Relaxed surfaces of LiNbO3 (R-3c)

Miller indices refer to the conventional cell with roughly a = 5.3 Å, c = 13.9 Å. A slab's termination, or an adsorbate's site, needn't be the most stable one. Unless it was free, the lattice is the bulk crystal's, which may come from another functional.

A (02-21) slab (20 Li, 20 Nb and 60 O atoms), relaxed in r2SCAN+rVV10 with the first 36 atoms held:
100
Lattice="9.5783 0 0 2.7925 9.9594 0 0 0 25.8295" pbc="T T F"
O 8.032 2.107 11.249
O 9.428 7.087 11.249
Nb 6.486 0.867 11.257
O 6.335 4.607 11.266
Nb 7.882 5.847 11.257
O 7.732 9.587 11.266
O 1.02 3.061 11.81
Li 1.546 4.938 11.81
O 2.416 8.041 11.81
Li 2.943 9.917 11.81
O 2.717 0.912 12.371
O 5.465 2.165 12.354
Nb 4.789 4.028 12.362
O 4.113 5.891 12.371
O 6.862 7.145 12.354
Nb 6.185 9.008 12.362
O 7.162 0.016 12.915
Li 8.032 3.119 12.915
O 8.558 4.996 12.915
Li 9.428 8.099 12.915
O 9.728 0.97 13.476
Nb 1.696 2.21 13.467
O 3.243 3.45 13.459
O 11.125 5.95 13.476
Nb 3.093 7.19 13.467
O 4.639 8.43 13.459
Li 4.939 1.301 14.02
O 5.809 4.404 14.02
Li 6.335 6.28 14.02
O 7.205 9.383 14.02
Nb 8.182 0.391 14.572
O 7.506 2.255 14.581
O 10.255 3.508 14.564
Nb 9.578 5.371 14.572
O 8.902 7.234 14.581
O 11.651 8.488 14.564
O 7.139 5.798 7.12
O 5.606 0.584 7.239
O 2.319 5.492 7.448
Li 11.458 7.272 7.399
O 4.094 3.286 7.669
O 5.361 8.386 7.747
Li 8.863 5.717 8.189
Nb 6.087 6.689 8.219
Li 7.318 0.702 8.319
Nb 4.601 1.603 8.275
O 8.473 2.202 8.53
O 9.928 7.269 8.577
Nb 2.984 4.538 8.782
O 2.826 8.391 8.82
O 3.076 0.747 8.969
O 4.72 5.68 8.961
O 1.559 3.28 9.128
Nb 4.422 9.36 9.223
O 5.868 1.882 9.627
O 7.289 6.927 9.645
Li 6.807 3.521 9.798
Li 8.414 8.445 9.803
Nb 9.461 2.675 9.93
O 8.71 4.565 9.997
O 0.712 0.809 10.13
O 2.249 5.904 10.149
Nb 10.941 7.61 10.081
O 10.13 9.542 10.059
Li 2.605 2.168 10.729
O 3.801 3.696 10.691
Li 4.101 6.553 10.665
O 5.065 8.434 10.658
Li 3.954 4.483 15.061
O 3.763 6.405 15.122
O 2.354 1.13 15.19
Li 5.058 9.005 15.158
O 4.88 2.323 15.701
O 6.262 7.472 15.687
O 8.174 4.724 15.798
Nb 7.939 8.443 15.799
O 9.602 9.683 15.803
Nb 6.518 3.524 15.856
Li 9.081 2.851 15.967
Li 10.669 7.837 16.049
O 9.244 0.994 16.215
O 10.631 5.932 16.179
Nb 3.378 1.592 16.625
O 5.422 4.881 16.712
O 4.033 8.572 16.825
O 2.815 3.485 16.901
Nb 4.905 6.71 17.04
O 7.057 9.894 17.009
O 7.183 2.621 17.253
O 8.555 7.604 17.296
Li 7.387 0.768 17.529
Nb 0.588 0.153 17.616
Nb 1.976 5.045 17.554
Li 8.682 5.687 17.617
O 2.091 1.215 18.112
O 3.281 6.233 18.132
O 5.938 7.171 18.398
Li 7.24 8.455 18.458
O 10.176 4.762 18.618
O 11.59 9.838 18.696

A (01-15) slab (20 Li, 20 Nb and 60 O atoms), relaxed in r2SCAN+rVV10 with the first 36 atoms held:
100
Lattice="5.1718 0 0 0 17.4848 0 0 0 26.4364" pbc="T T F"
O 3.56 4.312 11.174
O 0.975 13.054 11.174
Nb 2.586 6.012 11.47
Nb 0 14.754 11.47
O 1.611 7.712 11.766
O 4.197 16.455 11.766
O 0.637 2.87 12.053
Li 2.586 2.87 12.053
Li 0 11.613 12.053
O 3.223 11.613 12.053
O 4.197 6.771 12.34
O 1.611 15.513 12.34
Nb 0 8.471 12.635
Nb 2.586 17.213 12.635
O 3.56 1.429 12.931
O 0.975 10.171 12.931
Li 0 5.329 13.218
O 1.949 5.329 13.218
Li 2.586 14.072 13.218
O 4.535 14.072 13.218
O 0.975 0.487 13.505
O 3.56 9.23 13.505
Nb 0 2.188 13.801
Nb 2.586 10.93 13.801
O 4.197 3.888 14.097
O 1.611 12.63 14.097
O 0.637 7.788 14.384
Li 2.586 7.788 14.384
Li 0 16.531 14.384
O 3.223 16.531 14.384
O 1.611 2.946 14.671
O 4.197 11.689 14.671
Nb 2.586 4.647 14.967
Nb 0 13.389 14.967
O 3.56 6.347 15.262
O 0.975 15.089 15.262
O 0.153 15.333 6.889
O 2.708 6.241 7.022
Li 1.039 13.78 7.204
O 3.263 2.055 7.439
Li 3.156 4.367 7.466
Li 5.127 2.255 7.733
O 3.866 9.053 7.919
O 0.933 0.558 8.033
Nb 2.73 7.554 8.208
Nb 0.008 16.438 8.272
O 4.709 4.118 8.469
O 1.963 12.926 8.492
O 1.01 8.111 8.72
O 3.392 16.843 8.681
Nb 2.668 1.321 8.968
Nb 5.1 9.878 9.278
O 4.198 11.469 9.379
O 1.622 2.786 9.529
O 3.394 6.714 9.747
O 0.728 15.478 9.725
O 1.583 10.546 9.914
O 4.257 1.836 9.983
Li 0.11 6.922 10.036
Nb 2.53 12.46 10.105
Nb 5.134 3.667 10.16
Li 2.595 15.865 10.184
O 3.555 14.07 10.544
O 0.998 5.345 10.583
O 4.429 9.1 10.82
O 1.988 0.329 10.891
Li 0.095 0.764 11.266
Li 2.536 9.572 11.334
Li 2.536 1.086 15.102
Li 0.095 9.895 15.171
O 1.988 10.33 15.545
O 4.429 1.559 15.616
O 0.998 5.314 15.854
O 3.555 14.073 15.892
Nb 5.134 6.992 16.276
Li 2.595 12.279 16.253
Nb 2.53 15.683 16.332
Li 0.11 3.737 16.4
O 1.583 0.112 16.522
O 4.257 8.822 16.453
O 3.394 3.944 16.69
O 0.728 12.665 16.712
O 1.622 7.872 16.907
O 4.198 16.674 17.058
Nb 5.1 0.78 17.158
Nb 2.668 9.338 17.469
O 1.01 2.548 17.717
O 3.392 11.301 17.756
O 1.963 15.217 17.944
O 4.709 6.541 17.967
Nb 2.73 3.105 18.228
Nb 0.008 11.705 18.164
O 0.933 10.101 18.403
O 3.866 1.606 18.517
Li 5.127 8.403 18.703
Li 3.156 6.291 18.971
O 3.263 8.604 18.997
Li 1.039 14.363 19.232
O 2.708 4.418 19.414
O 0.153 12.811 19.548

A (02-21) slab (20 Li, 20 Nb and 60 O atoms), relaxed in r2SCAN+rVV10 with the first 34 atoms held:
100
Lattice="5.1718 0 0 0 18.4452 0 0 0 25.8463" pbc="T T F"
O 0.637 7.617 11.266
Li 2.586 7.617 11.266
Li 0 16.839 11.266
O 3.223 16.839 11.266
O 1.611 0.608 11.827
Nb 0 1.762 11.818
O 3.56 2.916 11.81
O 4.197 9.83 11.827
Nb 2.586 10.984 11.818
O 0.975 12.139 11.81
Li 0 5.13 12.371
O 1.949 5.13 12.371
Li 2.586 14.352 12.371
O 4.535 14.352 12.371
O 4.197 0.429 12.915
O 3.56 7.343 12.932
Nb 0 8.498 12.923
O 1.611 9.652 12.915
O 0.975 16.566 12.932
Nb 2.586 17.72 12.923
O 0.637 2.643 13.476
Li 2.586 2.643 13.476
Li 0 11.865 13.476
O 3.223 11.865 13.476
O 4.197 4.856 14.036
Nb 2.586 6.011 14.028
O 0.975 7.165 14.02
O 1.611 14.079 14.036
Nb 0 15.233 14.028
O 3.56 16.387 14.02
Li 0 0.156 14.581
O 1.949 0.156 14.581
Li 2.586 9.378 14.581
O 4.535 9.378 14.581
O 2.253 3.411 6.591
O 4.39 1.157 7.21
Nb 2.889 2.208 7.708
Li 2.682 5.05 7.725
O 3.006 10.431 7.749
Li 0.237 14.084 7.961
O 1.844 14.999 7.97
O 4.384 5.796 8.101
O 0.942 8.023 8.225
O 1.62 1.021 8.396
O 3.681 17.189 8.445
Nb 5.067 18.411 8.659
Nb 2.367 9.129 8.762
Li 2.489 12.044 8.871
O 3.376 3.376 9.09
O 0.665 12.575 9.122
Li 5.156 4.042 9.324
Nb 0.01 6.717 9.404
Nb 2.577 15.758 9.397
O 1.549 5.452 9.513
O 4.228 14.712 9.486
O 1.074 17.189 9.548
O 3.626 8.034 9.597
O 4.378 0.852 10.11
Li 2.49 0.09 10.184
O 1.726 10.126 10.201
Li 5.115 10.772 10.394
O 3.588 12.161 10.637
Nb 0.074 13.481 10.617
O 0.96 3.077 10.68
O 4.161 5.397 10.698
O 1.626 14.651 10.733
Nb 2.598 4.261 10.781
O 3.546 2.344 15.113
O 1.011 11.598 15.148
Nb 2.574 12.735 15.065
Nb 5.098 3.514 15.229
O 1.584 4.834 15.209
O 4.212 13.918 15.166
Li 0.057 6.224 15.452
O 3.446 6.869 15.645
O 0.794 16.143 15.736
Li 2.682 16.905 15.663
O 1.545 8.961 16.249
O 3.623 11.543 16.333
O 4.098 18.251 16.298
Nb 2.595 1.237 16.45
O 0.943 2.284 16.36
Nb 5.162 10.278 16.442
Li 0.016 12.953 16.523
O 4.507 4.42 16.724
O 1.796 13.619 16.756
Li 2.683 4.951 16.975
Nb 2.805 7.866 17.085
Nb 0.105 17.029 17.188
O 1.491 18.251 17.401
O 3.551 15.975 17.45
O 4.23 8.972 17.621
O 0.788 11.199 17.745
O 3.328 1.996 17.876
Li 4.935 2.911 17.885
O 2.165 6.564 18.097
Li 2.49 11.945 18.121
Nb 2.283 14.787 18.138
O 0.781 15.838 18.637
O 2.918 13.585 19.256

A (01-15) slab (32 Li, 32 Nb and 96 O atoms), relaxed in r2SCAN+rVV10 with the first 56 atoms held:
160
Lattice="9.1168 0 0 -2.9338 9.9187 0 0 0 33.4302" pbc="T T F"
O -0.723 4.163 13.505
O -2.19 9.122 13.505
Nb 2.098 0.62 13.801
Nb 0.631 5.58 13.801
O 3.452 2.037 14.097
O 1.985 6.997 14.097
O 7.649 1.599 14.384
Li 6.735 4.689 14.384
O 6.182 6.558 14.384
Li 5.268 9.648 14.384
O 1.815 4.25 14.671
O 0.348 9.209 14.671
Nb 3.722 3.798 14.967
Nb 2.255 8.757 14.967
O 5.629 3.345 15.262
O 4.162 8.305 15.262
O 1.263 1.037 15.549
Li 0.71 2.907 15.549
O -0.204 5.997 15.549
Li -0.757 7.866 15.549
O 5.46 0.599 15.836
O 3.993 5.558 15.836
Nb 6.814 2.015 16.132
Nb 5.347 6.975 16.132
O -0.949 3.432 16.428
O -2.416 8.392 16.428
Li 3.801 1.124 16.715
O 3.248 2.993 16.715
Li 2.334 6.084 16.715
O 1.781 7.953 16.715
O 7.998 0.686 17.002
O 6.531 5.645 17.002
Nb 0.788 0.233 17.298
Nb -0.678 5.193 17.298
O 1.229 4.74 17.594
O -0.238 9.7 17.594
O 5.979 2.432 17.881
Li 5.426 4.301 17.881
O 4.512 7.392 17.881
Li 3.959 9.261 17.881
O 1.059 1.994 18.168
O -0.408 6.953 18.168
Nb 2.413 3.41 18.464
Nb 0.946 8.37 18.464
O 3.767 4.827 18.759
O 2.3 9.787 18.759
Li -0.6 2.519 19.046
O -1.152 4.388 19.046
Li -2.066 7.479 19.046
O -2.619 9.348 19.046
O 3.598 2.08 19.333
O 2.131 7.04 19.333
Nb 5.505 1.628 19.629
Nb 4.038 6.588 19.629
O 7.412 1.176 19.925
O 5.945 6.135 19.925
O 5.268 4.144 7.043
O 3.74 9.314 7.133
O 1.34 2.262 7.378
Li 3.707 3.083 7.386
Li 2.1 0.54 7.849
O -0.856 4.018 7.939
O -2.284 9.006 7.953
Nb 6.498 4.573 8.244
Li 2.133 8.696 8.177
Nb 5.036 9.613 8.286
O 3.774 1.596 8.497
O 6.445 6.437 8.624
O 2.485 6.86 8.627
O 7.967 1.489 8.802
Nb 0.458 2.799 8.815
O 0.134 9.029 9.088
Li 4.461 6.751 9.254
Nb -1.273 7.832 9.313
O 1.607 4.202 9.471
O 4.427 8.617 9.743
O 5.896 3.697 9.772
O -0.114 6.399 9.88
O 1.464 1.41 9.954
Nb 1.874 6.03 10.086
Nb 3.437 1.149 10.209
Li 6.678 1.961 10.221
O 5.305 0.476 10.516
O 3.796 5.522 10.624
O -0.543 3.204 10.899
O -2.039 8.325 10.878
O 3.646 2.792 11.134
Li -0.787 5.15 11.327
O 2.201 7.687 11.261
Li 0.688 0.333 11.375
Li 1.697 3.296 11.549
Nb 4.979 4.252 11.517
Nb 3.489 9.148 11.507
O 7.787 0.654 11.709
O 6.398 5.63 11.724
O 2.83 0.171 12.03
O 1.366 5.214 12.052
O 6.174 2.859 12.316
Li 0.655 8.321 12.349
O 4.727 7.828 12.374
Nb 8.132 2.449 12.568
Li 3.273 6.406 12.678
Nb 6.576 7.341 12.702
O 0.887 1.905 12.872
O -0.606 6.91 12.908
O 4.21 4.654 13.221
O 2.683 9.593 13.216
Li 5.292 1.601 13.522
O 1.586 3.875 20.227
O 0.109 8.828 20.235
O 5.816 3.432 20.507
Li 1.313 5.832 20.629
O 4.371 8.303 20.581
Li 2.786 0.865 20.672
Nb 7.214 4.797 20.738
Nb 5.649 9.821 20.82
O 0.87 1.26 21.125
Li 3.996 3.878 21.078
O -0.603 6.256 21.073
O 5.109 0.953 21.384
O 3.577 5.764 21.377
O -0.824 3.484 21.677
O -2.224 8.456 21.748
Nb 1.17 3.072 21.931
Nb -0.353 8.029 21.903
Li 2.932 9.078 21.876
Li 6.897 2 22.12
Li 5.42 7.158 22.054
O 3.023 2.545 22.195
O 1.591 7.508 22.237
O 7.815 0.232 22.547
O 6.233 5.407 22.525
O 1.418 4.737 22.877
O -0.076 9.762 22.861
Li 0.871 0.228 23.238
Nb 2.71 6.313 23.236
Nb 4.124 1.28 23.375
O 5.67 2.764 23.505
O 4.149 7.577 23.51
O 0.625 2.125 23.661
O -0.771 7.08 23.709
O 2.537 9.885 23.948
Nb 5.858 4.54 24.072
Li 0.21 5.491 24.212
O 4.02 4.872 24.356
Nb 4.248 9.367 24.645
O 7.778 4.173 24.741
O 6.309 9.059 24.721
O 3.457 1.838 24.901
O 1.888 6.46 24.861
Nb -0.362 2.609 25.158
Nb -1.791 7.544 25.193
Li 2.632 3.44 25.356
O 6.108 6.1 25.472
O 7.621 1.142 25.552
Li 4.183 6.55 25.6
Li 1.39 7.885 25.998
O 3.7 8.379 26.019
O 0.913 3.127 26.262
O -0.537 7.832 26.411

A (01-18) slab (22 Li, 22 Nb and 66 O atoms), relaxed in r2SCAN+rVV10 with the first 34 atoms held:
110
Lattice="5.1718 0 0 0 12.7812 0 0 0 31.9281" pbc="T T F"
O 1.611 6.253 13.376
O 3.56 12.644 13.376
O 4.197 5.223 13.768
O 0.975 11.613 13.768
Nb 0 0.45 14.369
Li 0 3.645 14.369
O 1.949 3.645 14.369
Nb 0 6.841 14.369
Li 0 10.036 14.369
O 3.223 10.036 14.369
O 4.197 2.068 14.97
O 0.975 8.458 14.97
O 1.611 1.037 15.363
O 3.56 7.428 15.363
Nb 2.586 2.655 15.964
O 0.637 5.85 15.964
Li 2.586 5.85 15.964
Nb 2.586 9.046 15.964
Li 2.586 12.241 15.964
O 4.535 12.241 15.964
O 3.56 4.273 16.565
O 1.611 10.664 16.565
O 0.975 3.242 16.958
O 4.197 9.633 16.958
Li 0 1.665 17.559
O 3.223 1.665 17.559
Nb 0 4.86 17.559
Li 0 8.056 17.559
O 1.949 8.056 17.559
Nb 0 11.251 17.559
O 0.975 0.088 18.16
O 4.197 6.478 18.16
O 1.611 5.448 18.552
O 3.56 11.838 18.552
O 0.132 3.48 6.941
O 5.04 9.871 6.941
Li 5.15 1.591 7.375
Li 0.022 7.981 7.375
O 3.425 1.146 7.967
O 1.747 7.537 7.967
O 4.19 6.152 8.233
O 0.982 12.543 8.233
Nb 0.029 4.529 8.35
Nb 5.143 10.919 8.35
O 1.768 4.907 8.937
O 3.403 11.298 8.937
Nb 2.589 0.392 9.307
Nb 2.583 6.783 9.307
O 4.433 3.412 9.641
O 0.739 9.803 9.641
O 1.577 1.876 10.053
Li 2.547 3.604 10.116
O 3.595 8.266 10.053
Li 2.625 9.995 10.116
O 4.201 0.742 10.58
O 0.971 7.133 10.58
O 3.261 5.543 11.139
O 1.911 11.934 11.139
Nb 5.123 2.289 11.191
Nb 0.049 8.68 11.191
Li 5.169 5.696 11.593
Li 0.003 12.087 11.593
O 1.031 3.993 11.734
O 4.141 10.384 11.734
O 3.592 2.984 12.171
O 1.58 9.374 12.171
O 0.681 1.381 12.747
Nb 2.591 4.696 12.678
O 4.491 7.771 12.747
Nb 2.581 11.087 12.678
Li 2.591 1.623 13.158
Li 2.581 8.013 13.158
Li 2.581 3.687 18.77
Li 2.591 10.078 18.77
O 4.491 3.93 19.181
O 0.681 10.32 19.181
Nb 2.581 0.614 19.25
Nb 2.591 7.004 19.25
O 1.58 2.327 19.758
O 3.592 8.717 19.758
O 4.141 1.317 20.194
O 1.031 7.708 20.194
Li 5.169 6.005 20.336
Li 0.003 12.395 20.336
Nb 0.049 3.021 20.737
Nb 5.123 9.412 20.737
O 3.261 6.158 20.789
O 1.911 12.548 20.789
O 0.971 4.568 21.348
O 4.201 10.958 21.348
Li 2.625 1.706 21.812
Li 2.547 8.097 21.812
O 3.595 3.435 21.875
O 1.577 9.825 21.875
O 0.739 1.898 22.287
O 4.433 8.289 22.287
Nb 2.583 4.918 22.621
Nb 2.589 11.309 22.621
O 3.403 0.403 22.991
O 1.768 6.794 22.991
Nb 5.143 0.781 23.578
Nb 0.029 7.172 23.578
O 4.19 5.548 23.695
O 0.982 11.939 23.695
O 1.747 4.164 23.961
O 3.425 10.554 23.961
Li 0.022 3.72 24.554
Li 5.15 10.11 24.554
O 5.04 1.83 24.987
O 0.132 8.221 24.987

A (02-21) slab (32 Li, 32 Nb and 96 O atoms), relaxed in r2SCAN+rVV10 with the first 56 atoms held:
160
Lattice="9.5783 0 0 2.7925 9.9594 0 0 0 32.4592" pbc="T T F"
O 9.728 0.97 13.476
Nb 1.696 2.21 13.467
O 3.243 3.45 13.459
O 11.125 5.95 13.476
Nb 3.093 7.19 13.467
O 4.639 8.43 13.459
Li 4.939 1.301 14.02
O 5.809 4.404 14.02
Li 6.335 6.28 14.02
O 7.205 9.383 14.02
Nb 8.182 0.391 14.572
O 7.506 2.255 14.581
O 10.255 3.508 14.564
Nb 9.578 5.371 14.572
O 8.902 7.234 14.581
O 11.651 8.488 14.564
O 2.373 1.359 15.125
Li 3.243 4.462 15.125
O 3.769 6.339 15.125
Li 4.639 9.442 15.125
O 4.939 2.313 15.686
Nb 6.486 3.553 15.677
O 8.032 4.793 15.669
O 6.335 7.293 15.686
Nb 7.882 8.532 15.677
O 9.428 9.772 15.669
O 9.202 0.767 16.23
Li 9.728 2.644 16.23
O 10.598 5.746 16.23
Li 11.125 7.623 16.23
Nb 3.393 1.734 16.782
O 2.717 3.597 16.79
O 5.465 4.851 16.774
Nb 4.789 6.714 16.782
O 4.113 8.577 16.79
O 6.862 9.831 16.774
Li 6.636 0.825 17.335
O 7.162 2.702 17.335
Li 8.032 5.805 17.335
O 8.558 7.682 17.335
O 1.847 1.156 17.879
O 9.728 3.656 17.895
Nb 1.696 4.896 17.887
O 3.243 6.135 17.879
O 11.125 8.635 17.895
Nb 3.093 9.875 17.887
O 4.413 2.109 18.44
Li 4.939 3.986 18.44
O 5.809 7.089 18.44
Li 6.335 8.966 18.44
O 8.858 1.214 18.984
Nb 8.182 3.077 18.992
O 7.506 4.94 19
O 10.255 6.194 18.984
Nb 9.578 8.057 18.992
O 8.902 9.92 19
O 7.086 5.815 7.129
O 5.603 0.546 7.331
O 2.347 5.524 7.363
Li 11.463 7.315 7.389
O 4.099 3.276 7.718
O 5.352 8.4 7.798
Li 8.752 5.759 8.29
Nb 6.072 6.699 8.266
Li 7.316 0.675 8.395
Nb 4.607 1.587 8.353
O 8.452 2.198 8.554
O 9.933 7.246 8.558
Nb 2.974 4.585 8.707
O 2.809 8.391 8.859
O 3.069 0.757 9.04
O 4.696 5.667 8.999
O 1.548 3.316 9.088
Nb 4.407 9.348 9.285
O 5.862 1.892 9.701
O 7.312 6.879 9.651
Li 6.84 3.533 9.751
Nb 9.476 2.726 9.907
Li 8.364 8.438 9.886
O 8.683 4.532 10.021
O 0.708 0.829 10.148
O 2.269 5.888 10.138
Nb 10.892 7.576 10.079
O 10.118 9.52 10.112
Li 2.545 2.024 10.681
O 3.739 3.638 10.736
Li 4.106 6.577 10.691
O 5.063 8.398 10.691
O 6.317 4.647 11.227
O 7.665 9.595 11.23
O 8.046 2.048 11.277
O 9.42 7.082 11.256
Nb 6.523 0.859 11.355
Nb 7.847 5.817 11.376
Li 9.434 0.071 11.774
O 1.029 3.002 11.831
Li 1.999 4.767 11.806
O 2.388 8.061 11.835
O 2.697 0.867 12.339
Nb 4.758 3.957 12.281
O 5.47 2.119 12.409
O 4.059 5.846 12.413
O 6.864 7.128 12.374
Nb 6.223 9.048 12.413
O 8.565 4.94 12.903
O 9.975 9.894 12.911
Li 8.474 2.967 12.958
Li 9.901 7.922 12.969
Li 1.45 2.248 19.482
Li 2.717 7.253 19.524
O 3.736 8.943 19.542
O 2.305 4.032 19.57
Nb 6.48 6.258 20.025
O 6.661 2.439 20.056
O 4.94 5.001 20.077
O 8.014 7.431 20.115
O 6.297 9.937 20.062
Nb 5.085 1.213 20.197
Li 7.862 0.433 20.649
O 9.223 3.454 20.635
O 10.56 8.385 20.621
Li 10.084 5.251 20.696
Nb 3.386 4.429 21.114
Nb 4.785 9.337 21.081
O 1.339 1.275 21.191
O 4.103 2.589 21.211
O 2.683 6.264 21.209
O 5.521 7.511 21.245
O 5.783 0.373 21.718
Li 7.084 3.091 21.764
O 7.124 5.145 21.776
Li 8.736 8.338 21.77
O 8.244 1.52 22.316
O 9.692 6.363 22.31
Nb 9.943 2.483 22.38
O 1.993 3.751 22.36
O 3.412 8.692 22.422
Li 3.011 1.887 22.621
Li 4.366 6.872 22.614
Nb 11.354 7.551 22.555
O 4.424 4.999 22.817
O 5.841 9.942 22.759
Nb 8.173 5.602 23.189
O 6.066 2.615 23.422
O 10.267 8.926 23.365
O 7.638 7.523 23.451
O 9.044 3.947 23.592
Nb 6.961 0.799 23.742
O 1.005 1.683 23.896
O 2.375 6.606 23.932
Li 2.62 4.738 24.092
Nb 6.785 9.07 24.114
Li 3.993 9.723 24.141
Nb 5.387 4.169 24.19
O 5.308 0.295 24.725
O 6.871 5.26 24.675
O 7.979 1.263 25.095
Li 9.302 2.548 25.064
O 5.42 8.75 25.182
O 4.042 3.88 25.292

A (02-21) slab (32 Li, 32 Nb and 96 O atoms), relaxed in r2SCAN+rVV10 with the first 54 atoms held:
160
Lattice="5.1718 0 0 0 18.4452 0 0 0 32.476" pbc="T T F"
O 0.637 2.643 13.476
Li 2.586 2.643 13.476
Li 0 11.865 13.476
O 3.223 11.865 13.476
O 4.197 4.856 14.036
Nb 2.586 6.011 14.028
O 0.975 7.165 14.02
O 1.611 14.079 14.036
Nb 0 15.233 14.028
O 3.56 16.387 14.02
Li 0 0.156 14.581
O 1.949 0.156 14.581
Li 2.586 9.378 14.581
O 4.535 9.378 14.581
O 3.56 2.37 15.141
Nb 0 3.524 15.133
O 1.611 4.678 15.125
O 0.975 11.592 15.141
Nb 2.586 12.746 15.133
O 4.197 13.901 15.125
Li 0 6.892 15.686
O 3.223 6.892 15.686
O 0.637 16.114 15.686
Li 2.586 16.114 15.686
Nb 2.586 1.037 16.238
O 0.975 2.191 16.23
O 1.611 9.105 16.246
Nb 0 10.259 16.238
O 3.56 11.414 16.23
O 4.197 18.328 16.246
Li 2.586 4.405 16.79
O 4.535 4.405 16.79
Li 0 13.627 16.79
O 1.949 13.627 16.79
Nb 2.586 7.773 17.343
O 4.197 8.927 17.335
Nb 0 16.995 17.343
O 1.611 18.149 17.335
O 0.975 6.618 17.351
O 3.56 15.841 17.351
Li 0 1.918 17.895
O 3.223 1.918 17.895
O 0.637 11.14 17.895
Li 2.586 11.14 17.895
Nb 0 5.286 18.448
O 3.56 6.44 18.44
Nb 2.586 14.508 18.448
O 0.975 15.662 18.44
O 1.611 4.131 18.456
O 4.197 13.354 18.456
Li 0 8.653 19
O 1.949 8.653 19
Li 2.586 17.876 19
O 4.535 17.876 19
O 2.184 3.327 6.592
O 4.346 1.117 7.25
Nb 2.84 2.167 7.737
Li 2.591 4.988 7.715
O 3.027 10.354 7.849
O 1.833 14.921 7.895
O 4.306 5.78 7.966
Li 0.188 14.049 7.984
O 0.88 8.036 8.245
O 1.573 0.992 8.463
O 3.594 17.193 8.487
Nb 5.016 18.402 8.727
Nb 2.323 9.089 8.866
Li 2.439 11.946 8.929
O 3.322 3.383 9.08
O 0.637 12.574 9.139
Li 5.112 3.98 9.348
Nb 5.102 6.651 9.283
Nb 2.52 15.708 9.316
O 1.443 5.419 9.47
O 4.184 14.717 9.534
O 1.013 17.117 9.538
O 3.577 7.954 9.654
Li 2.446 0.057 10.145
O 4.334 0.876 10.143
O 1.684 10.155 10.241
Li 5.056 10.727 10.337
O 4.053 5.446 10.647
O 3.556 12.158 10.637
O 0.918 3.065 10.671
Nb 0.038 13.419 10.659
O 1.553 14.694 10.724
Nb 2.545 4.204 10.814
Li 2.634 7.101 11.227
Li 5.169 16.297 11.192
O 0.656 7.554 11.269
O 3.195 16.874 11.273
O 1.547 0.606 11.783
O 3.519 2.943 11.823
O 4.145 9.819 11.811
O 0.918 12.111 11.845
Nb 0.048 1.761 11.888
Nb 2.591 11.02 11.903
O 1.873 5.176 12.327
Li 5.093 5.641 12.359
O 4.513 14.425 12.356
Li 2.58 14.751 12.397
Nb 0.05 8.483 12.813
O 4.156 0.505 12.916
O 3.601 7.257 12.908
O 1.604 9.662 12.941
O 0.982 16.557 12.929
Nb 2.616 17.67 12.883
O 0.982 1.634 19.535
O 1.604 13.185 19.547
O 4.156 4.039 19.568
O 3.601 10.791 19.56
Nb 5.142 12.072 19.593
Nb 2.536 2.813 19.663
Li 2.665 5.655 20.117
O 0.713 6.12 20.149
Li 0.005 14.99 20.079
O 3.245 15.317 20.12
Nb 5.167 0.276 20.573
Nb 2.538 9.536 20.588
O 1.668 17.63 20.63
O 3.613 1.477 20.665
O 4.239 8.354 20.653
O 1.039 10.69 20.693
O 1.93 3.742 21.207
Li 5.124 4.195 21.249
O 4.562 12.867 21.203
Li 2.588 13.444 21.284
Nb 0.041 7.092 21.662
O 3.705 5.851 21.829
O 1.668 8.231 21.805
O 1.033 15.047 21.752
Nb 2.548 16.323 21.817
O 4.201 17.584 21.839
Li 2.701 0.569 22.139
O 0.902 1.141 22.235
O 3.424 10.421 22.333
Li 0.14 11.239 22.331
O 4.181 3.343 22.822
O 1.573 12.624 22.938
O 3.573 15.025 22.942
O 1.142 5.878 23.006
Li 2.646 7.316 23.128
Nb 2.655 4.646 23.193
Nb 0.066 14.033 23.16
O 1.949 17.167 23.337
O 4.436 7.913 23.396
Li 0.147 17.795 23.547
Nb 0.263 2.207 23.61
Nb 2.742 11.339 23.749
O 1.013 10.304 24.013
O 4.163 12.548 23.989
O 1.706 3.26 24.231
O 3.452 5.517 24.51
Li 2.398 15.692 24.492
O 4.73 0.942 24.627
O 0.753 14.821 24.581
Nb 4.918 9.129 24.739
Li 5.166 6.308 24.761
O 3.411 10.18 25.226
O 0.402 7.969 25.884
